Relaxed point defects in HgInAsSe (R3m)

Each is one defect in a periodic cell, named by the atoms that it adds and removes. Nearby atoms may have rearranged, and its site needn't be the most stable one. Unless it was free, the lattice is the bulk crystal's, which may come from another functional.

In in place of one Se atom (As12Hg12In13Se11, charge +3), relaxed in r2SCAN+rVV10:
48
Lattice="-8.6221 2.489 -7.0916 -2.1555 -8.7115 -7.0916 -10.7777 1.2445 7.0916" pbc="T T T"
As -10.741 -6.206 -11.492
In -10.804 -3.692 -10.784
Se -4.369 -7.41 -8.198
Se -6.478 -3.779 -8.198
Se -15.03 -3.672 -8.206
Se -10.754 -3.697 -8.163
Se -8.558 0.055 -8.162
Hg -8.647 -4.966 -7.094
Hg -12.906 -4.949 -7.103
Hg -4.37 -4.968 -7.04
Hg -6.495 -1.41 -7.021
Hg -10.882 -1.291 -7.04
Hg -15.021 -1.212 -7.044
Hg -16.81 -5.041 -6.916
Hg -9.097 2.441 -6.859
As -8.589 -4.983 -4.516
As -4.328 -4.976 -4.502
As -12.957 -4.929 -4.514
As -19.391 -1.267 -4.463
As -15.05 -1.265 -4.505
As -6.472 -1.295 -4.483
As -10.72 -1.192 -4.502
As -12.904 2.462 -4.535
As -17.273 -4.99 -4.438
In -10.784 -6.237 -4.107
In -6.456 -6.274 -3.742
In -15.071 -6.229 -3.72
In -17.198 -2.478 -3.722
In -8.636 -2.508 -3.684
In -4.305 -2.501 -3.701
In -12.853 -2.438 -3.719
In -15.038 1.221 -3.737
In -6.465 1.165 -3.679
In -10.765 1.273 -3.645
In -17.245 3.306 -1.435
Se -8.606 -2.595 -1.065
Se -13.011 -2.463 -1.109
Se -4.279 -2.475 -1.089
Se -15.144 1.248 -1.09
Se -6.459 1.259 -1.062
Se -10.76 1.272 -1.029
Hg -8.602 -0.07 -0.164
Hg -12.866 -0.02 0.031
Hg -4.36 -0.03 0.002
Hg -10.875 -3.284 0.15
As -8.616 -0.081 2.496
As -12.954 0.009 2.58
In -10.816 -1.25 3.378

In in place of one Se atom (As12Hg12In13Se11, charge -1), loosely relaxed in r2SCAN+rVV10:
48
Lattice="-8.6221 2.489 -7.0916 -2.1555 -8.7115 -7.0916 -10.7777 1.2445 7.0916" pbc="T T T"
As -10.845 -6.172 -11.227
In -10.668 -3.592 -10.739
In -19.165 -5.153 -8.28
Se -15.023 -3.661 -8.215
Se -6.481 -3.699 -8.237
Se -8.617 0.171 -8.246
Se -10.763 -3.565 -8.115
Se -4.189 -7.479 -8.026
Hg -8.665 -5.034 -7.24
Hg -12.86 -4.97 -7.101
Hg -6.659 -1.266 -7.096
Hg -10.766 -1.055 -7.064
Hg -16.675 -5.079 -6.767
Hg -21.307 -4.625 -6.654
As -8.579 -4.935 -4.662
As -12.877 -4.972 -4.518
As -4.284 -4.96 -4.518
As -15.12 -1.207 -4.541
As -10.784 -1.22 -4.495
As -6.462 -1.224 -4.527
As -12.934 2.492 -4.489
As -17.17 -4.983 -4.29
In -6.47 -6.196 -3.773
In -17.357 -2.366 -3.783
In -15.151 1.3 -3.759
In -12.979 -2.468 -3.713
In -8.605 -2.486 -3.707
In -4.298 -2.471 -3.694
In -6.477 1.238 -3.655
In -14.959 -6.262 -3.555
In -10.654 -6.091 -3.575
In -10.852 1.215 -3.547
Se -8.892 -2.727 -1.126
Se -12.893 -2.486 -1.089
Se -4.377 -2.458 -1.066
Se -15.104 1.225 -1.082
Se -6.472 1.141 -1.033
Se -10.833 1.223 -0.949
Hg -11.344 -4.765 -0.846
Hg -8.697 -0.289 -0.073
Hg -15.106 -3.647 -0.019
Hg -6.65 -3.606 -0.02
Hg -4.251 0.027 0.026
Hg -13.035 -0.089 0.069
As -10.816 -3.773 2.156
As -8.661 0.086 2.482
As -12.892 -0.014 2.64
In -10.713 -1.395 3.28

In in place of one Se atom (As12Hg12In13Se11, charge -3), loosely relaxed in r2SCAN+rVV10:
48
Lattice="-8.6221 2.489 -7.0916 -2.1555 -8.7115 -7.0916 -10.7777 1.2445 7.0916" pbc="T T T"
As -10.859 -6.247 -11.468
In -10.695 -3.731 -10.72
Se -14.899 -3.619 -8.163
Se -8.836 -0.093 -8.216
Se -4.3 -7.55 -8.054
Se -10.75 -3.912 -8.103
Se -6.187 -3.553 -8.041
Hg -8.356 -4.913 -7.261
Hg -13.002 -5.206 -7.108
Hg -10.863 -1.436 -7.096
Hg -21.387 -4.934 -6.968
Hg -15.006 -1.123 -6.984
Hg -17.192 -4.123 -6.702
As -8.538 -4.958 -4.682
As -19.362 -1.299 -4.615
As -12.945 -5.037 -4.543
As -4.256 -4.982 -4.457
As -10.795 -1.292 -4.505
As -6.432 -1.174 -4.511
As -12.985 2.494 -4.462
As -15.037 -1.216 -4.388
As -17.135 -4.95 -4.235
In -10.693 -6.218 -3.879
In -8.565 -2.496 -3.77
In -6.453 -6.194 -3.682
In -4.257 -2.45 -3.704
In -15.219 1.324 -3.67
In -15.024 -6.386 -3.611
In -12.904 -2.585 -3.583
In -10.844 1.196 -3.629
In -6.462 1.315 -3.643
In -17.249 -2.413 -3.542
In -10.613 -7.136 -1.343
Se -8.579 -2.67 -1.171
Se -4.268 -2.414 -1.063
Se -15.348 1.794 -1.057
Se -12.586 -2.779 -0.977
Se -11.045 1.067 -1.033
Se -6.582 1.245 -1.021
Hg -13.615 -0.276 -0.456
Hg -10.613 -4.567 -0.226
Hg -8.871 -0.251 -0.194
Hg -14.872 -3.815 0.047
Hg -4.407 0.099 0.047
Hg -17.376 0.25 0
As -12.972 -0.026 2.324
As -8.725 -0.045 2.352
In -10.87 -1.3 3.303

In in place of one Se atom (As12Hg12In13Se11, charge -2, atomic moments summing to 0.6 μB), relaxed in r2SCAN+rVV10:
48
Lattice="-8.6221 2.489 -7.0916 -2.1555 -8.7115 -7.0916 -10.7777 1.2445 7.0916" pbc="T T T"
As -10.78 -6.23 -11.562
In -10.684 -3.717 -10.755
Se -8.797 -0.106 -8.204
Se -4.391 -7.486 -8.11
Se -10.723 -3.908 -8.13
Se -14.891 -3.594 -8.135
Se -6.241 -3.589 -8.008
Hg -12.973 -5.183 -7.129
Hg -8.393 -4.924 -7.141
Hg -10.876 -1.456 -7.081
Hg -14.997 -1.1 -6.947
Hg -17.184 -4.182 -6.759
As -12.969 -5.003 -4.556
As -8.589 -4.997 -4.558
As -19.35 -1.282 -4.62
As -4.262 -4.985 -4.456
As -10.778 -1.293 -4.5
As -6.433 -1.214 -4.489
As -12.959 2.492 -4.463
As -15.045 -1.227 -4.358
As -17.136 -4.929 -4.272
In -10.793 -6.283 -3.933
In -15.042 -6.378 -3.67
In -6.443 -6.208 -3.653
In -8.575 -2.506 -3.707
In -4.237 -2.458 -3.699
In -10.781 1.218 -3.699
In -6.419 1.286 -3.677
In -12.898 -2.558 -3.567
In -15.17 1.306 -3.639
In -17.271 -2.415 -3.516
In -10.685 -7.135 -1.305
Se -8.58 -2.644 -1.106
Se -4.252 -2.424 -1.054
Se -10.982 1.11 -1.09
Se -12.577 -2.763 -0.97
Se -6.575 1.278 -1.048
Se -15.32 1.777 -1.031
Hg -13.56 -0.257 -0.479
Hg -10.586 -4.562 -0.206
Hg -8.83 -0.175 -0.211
Hg -0.1 -0.011 0.02
Hg -17.329 0.221 0.021
Hg -14.855 -3.77 0.052
Hg -4.461 0.066 0.054
As -12.957 -0.032 2.31
As -8.684 -0.09 2.362
In -10.861 -1.289 3.307

In in place of one As atom (As11Hg12In13Se12, charge -2), loosely relaxed in r2SCAN+rVV10:
48
Lattice="-8.6221 2.489 -7.0916 -2.1555 -8.7115 -7.0916 -10.7777 1.2445 7.0916" pbc="T T T"
In -10.815 -6.249 -11.58
In -10.629 -3.709 -10.762
Se -4.385 -7.452 -8.27
Se -8.647 -0.064 -8.261
Se -15.088 -3.72 -8.173
Se -6.446 -3.721 -8.2
Se -10.762 -3.638 -8.109
Hg -12.924 -4.97 -7.15
Hg -17.327 -4.952 -7.126
Hg -8.645 -4.986 -7.148
Hg -6.555 -1.26 -7.05
Hg -15.079 -1.235 -7.082
Hg -4.377 -5.049 -7.043
Hg -10.771 -1.183 -6.978
As -17.133 -4.954 -4.569
As -12.872 -5.038 -4.568
As -8.478 -4.899 -4.57
As -19.32 -1.154 -4.566
As -4.221 -5.004 -4.482
As -15.057 -1.227 -4.51
As -6.445 -1.152 -4.487
As -10.847 -1.289 -4.421
As -12.991 2.445 -4.416
In -15.039 -6.25 -3.77
In -10.623 -6.135 -3.787
In -6.384 -6.242 -3.712
In -12.968 -2.586 -3.697
In -17.212 -2.471 -3.744
In -4.406 -2.541 -3.696
In -8.594 -2.415 -3.716
In -15.179 1.262 -3.696
In -6.368 1.357 -3.657
In -10.826 1.202 -3.577
Se -10.773 -6.216 -1.199
Se -12.968 -2.543 -1.074
Se -8.611 -2.49 -1.084
Se -4.298 -2.478 -1.06
Se -15.147 1.243 -1.073
Se -6.375 1.211 -1.008
Se -10.879 1.187 -0.939
Hg -8.616 0.006 -0.05
Hg -10.797 -3.812 -0.032
Hg -13.062 -0.079 0.038
Hg -0.072 -0.03 -0.009
Hg -4.25 -0.022 0.119
As -8.639 0.078 2.532
As -13.009 -0.044 2.599
In -10.778 -1.184 3.332

In in place of one As atom (As11Hg12In13Se12, charge -1, atomic moments summing to 0.6 μB), relaxed in r2SCAN+rVV10:
48
Lattice="-8.6221 2.489 -7.0916 -2.1555 -8.7115 -7.0916 -10.7777 1.2445 7.0916" pbc="T T T"
In -10.79 -6.237 -11.641
In -10.773 -3.706 -10.698
Se -4.373 -7.422 -8.297
Se -8.618 -0.072 -8.293
Se -15.103 -3.72 -8.164
Se -6.436 -3.716 -8.191
Se -10.751 -3.618 -8.074
Hg -8.623 -4.976 -7.139
Hg -4.351 -5.033 -7.063
Hg -17.341 -4.942 -7.122
Hg -12.922 -4.916 -7.122
Hg -6.534 -1.247 -7.068
Hg -10.744 -1.132 -7.005
As -17.242 -4.966 -4.559
As -8.553 -4.94 -4.56
As -19.387 -1.253 -4.558
As -12.9 -4.978 -4.55
As -4.273 -4.956 -4.5
As -15.065 -1.232 -4.519
As -6.428 -1.223 -4.504
As -10.777 -1.255 -4.445
As -12.938 2.491 -4.444
In -15.09 -6.206 -3.803
In -10.705 -6.184 -3.774
In -6.422 -6.194 -3.697
In -17.231 -2.483 -3.727
In -12.944 -2.521 -3.687
In -8.571 -2.469 -3.698
In -4.329 -2.498 -3.705
In -15.121 1.25 -3.689
In -6.434 1.232 -3.601
In -10.876 1.185 -3.512
Se -10.814 -6.241 -1.182
Se -12.937 -2.517 -1.073
Se -8.618 -2.504 -1.073
Se -4.288 -2.474 -1.067
Se -15.114 1.257 -1.074
Se -6.351 1.209 -0.979
Se -10.804 1.231 -0.92
Hg -0.129 -0.068 -0.065
Hg -10.793 -3.829 -0.03
Hg -6.451 -3.721 -0.001
Hg -13.04 -0.061 0.015
Hg -8.566 -0.016 -0.03
Hg -4.192 -0.025 0.087
As -8.609 0.023 2.543
As -12.946 -0.008 2.574
In -10.766 -1.26 3.293

In in place of one Hg atom (As12Hg11In13Se12, charge +1), relaxed in r2SCAN+rVV10:
48
Lattice="-8.6221 2.489 -7.0916 -2.1555 -8.7115 -7.0916 -10.7777 1.2445 7.0916" pbc="T T T"
As -10.761 -6.214 -11.688
In -10.772 -3.721 -10.802
Se -15.098 -3.736 -8.156
Se -10.781 -3.737 -8.179
Se -6.491 -3.744 -8.154
Se -4.289 -7.488 -8.121
Se -8.625 0.026 -8.126
Hg -12.952 -4.991 -7.087
Hg -8.672 -4.998 -7.058
Hg -4.34 -4.936 -7.061
Hg -15.131 -1.259 -7.078
Hg -10.873 -1.281 -7.061
Hg -6.436 -1.283 -7.058
Hg -17.191 -5.042 -7.028
As -17.222 -4.974 -4.468
As -12.923 -4.965 -4.514
As -8.63 -4.984 -4.492
As -4.312 -4.972 -4.5
As -19.382 -1.236 -4.473
As -15.071 -1.233 -4.512
As -10.759 -1.243 -4.506
As -6.463 -1.249 -4.498
As -12.925 2.503 -4.506
In -15.052 -6.227 -3.691
In -10.787 -6.229 -3.696
In -6.467 -6.213 -3.687
In -17.212 -2.475 -3.686
In -12.919 -2.477 -3.697
In -8.613 -2.497 -3.686
In -4.292 -2.478 -3.703
In -6.452 1.243 -3.709
In -15.074 1.252 -3.694
In -10.768 1.25 -3.724
Se -12.946 -2.483 -1.073
Se -8.644 -2.506 -1.064
Se -4.329 -2.495 -1.082
Se -15.087 1.236 -1.071
Se -10.758 1.257 -1.1
Se -6.482 1.251 -1.087
Se -10.78 -6.235 -1.025
Hg -4.41 -0.055 0.03
Hg -12.923 0.005 -0.006
Hg -8.651 -0.025 0.001
Hg -10.832 -3.684 0.058
As -12.919 0.006 2.569
As -8.607 0.001 2.575
In -10.763 -1.22 3.394
In -10.769 1.245 6.962
